Relaxed structures: ZrFe6P4

In ZrFe6P4, every Fe atom was replaced by Co or Mo. Each began in the structure of ZrFe6P4, and the atoms and the lattice relaxed within its symmetry.

ZrCo6P4 (P-6m2), relaxed in PBEsol (VASP):
{"group": "P-6m2", "cell": {"a": 6.409, "c": 3.443}, "sites": [["Co", "3j", 0.5335, 0.067, 0], ["Co", "3k", 0.1989, 0.3978, 0.5], ["P", "1c", "1/3", "2/3", 0], ["P", "3k", 0.3809, 0.1905, 0.5], ["Zr", "1a", 0, 0, 0]]}

ZrMo6P4 (P-6m2), relaxed in r2SCAN (VASP):
{"group": "P-6m2", "cell": {"a": 7.588, "c": 3.271}, "sites": [["Mo", "3j", 0.5407, 0.0813, 0], ["Mo", "3k", 0.1971, 0.3943, 0.5], ["P", "1c", "1/3", "2/3", 0], ["P", "3k", 0.3556, 0.1778, 0.5], ["Zr", "1a", 0, 0, 0]]}

ZrMo6P4 (P-6m2), held on the lattice of ZrFe6P4, relaxed in r2SCAN (VASP):
{"group": "P-6m2", "cell": {"a": 6.419, "c": 3.468}, "sites": [["Mo", "3j", 0.5383, 0.0767, 0], ["Mo", "3k", 0.2, 0.4001, 0.5], ["P", "1c", "1/3", "2/3", 0], ["P", "3k", 0.3735, 0.1867, 0.5], ["Zr", "1a", 0, 0, 0]]}

ZrMo6P4 (P-6m2), held on the lattice of ZrFe6P4, relaxed in PBEsol (VASP):
{"group": "P-6m2", "cell": {"a": 6.391, "c": 3.465}, "sites": [["Mo", "3j", 0.5379, 0.0758, 0], ["Mo", "3k", 0.1999, 0.3997, 0.5], ["P", "1c", "1/3", "2/3", 0], ["P", "3k", 0.3766, 0.1883, 0.5], ["Zr", "1a", 0, 0, 0]]}
